Relaxed structures: amorphous As17Se83

A learned potential made each cell by melting and quenching, and DFT then relaxed it at 0 K.

A cell of the glass, with its volume free (As16Se81), relaxed in r2SCAN+rVV10:
97
Lattice="14.1804 0 0 0 14.1804 0 0 0 14.1804" pbc="T T T"
Se 7.333 4.43 0.118
Se 11.137 5.079 0.112
Se 5.455 11.649 0.231
Se 13.676 12.623 0.246
As 10.036 8.148 0.881
Se 0.239 4.837 1.184
Se 2.795 8.779 1.419
Se 12.893 10.253 1.448
As 2.526 13.755 1.393
Se 8.752 10.108 1.645
Se 11.901 1.336 1.667
As 6.805 6.127 1.717
Se 4.344 1.114 1.835
Se 9.675 3.873 1.863
Se 7.983 13.7 1.879
As 12.086 12.666 2.006
Se 5.028 4.686 2.489
Se 1.639 3.927 2.839
Se 6.784 9.578 2.832
Se 1.783 10.192 2.964
Se 8.779 5.741 3.077
Se 0.941 1.724 3.252
Se 9.393 0.513 3.503
Se 3.578 11.81 3.485
Se 12.341 4.313 3.723
Se 5.211 0.319 3.869
As 12.76 1.885 3.906
Se 8.372 2.561 3.86
Se 13.546 12.736 3.952
Se 4.166 5.973 4.252
Se 7.198 7.984 4.493
Se 10.654 8.409 4.626
Se 14.022 5.232 5.137
Se 11.642 11.895 5.137
As 3.413 0.818 5.419
Se 2.483 12.72 5.418
Se 8.565 11.194 5.524
Se 4.688 4.411 5.976
Se 12.538 8.458 6.013
Se 10.4 2.852 6.055
Se 3.324 8.9 6.093
As 8.819 8.904 6.127
Se 12.772 6.262 6.839
Se 2.578 4.15 6.943
Se 11.154 13.415 6.862
Se 8.375 2.017 7.128
Se 13.982 2.463 7.061
Se 5.153 0.921 7.167
Se 5.259 11.661 7.261
As 7.519 12.405 7.308
Se 5.222 9.278 7.424
Se 7.346 5.714 7.463
Se 9.706 5.643 7.727
Se 1.693 8.325 7.7
Se 0.617 0.291 7.764
As 0.335 10.334 7.917
Se 11.904 3.019 7.967
Se 12.298 12.589 8.722
Se 8.928 0.996 9.113
Se 4.396 14.07 9.134
Se 4.377 6.652 9.247
Se 1.974 11.685 9.185
As 3.155 4.558 9.297
Se 11.264 10.484 9.346
Se 10.347 7.259 9.365
Se 8.369 11.6 9.436
As 6.574 5.762 9.741
Se 7.602 9.379 9.774
Se 13.372 9.42 9.796
Se 0.939 5.409 9.874
Se 6.054 3.399 9.954
As 0.768 0.844 10.085
Se 3.118 1.398 10.404
Se 9.162 2.719 10.768
Se 0.723 12.723 10.872
Se 11.529 6.121 11.023
Se 4.17 10.203 10.995
Se 11.355 2.113 11.55
Se 11.122 13.988 11.526
Se 2.722 8.52 11.72
Se 6.305 9.396 11.713
Se 0.627 4.241 11.883
Se 4.734 3.671 11.975
As 9.658 5.518 12.492
Se 6.662 12.432 12.525
Se 6.679 0.555 12.774
Se 5.654 5.549 12.919
Se 8.765 7.733 13.095
Se 0.078 7.499 13.315
As 1.648 5.686 13.57
As 1.505 9.446 13.596
Se 10.08 13.299 13.582
Se 3.303 12.275 13.768
Se 13.697 0.908 13.919
Se 1.807 1.295 13.852
Se 11.413 9.744 13.866
As 8.628 0.916 14.165
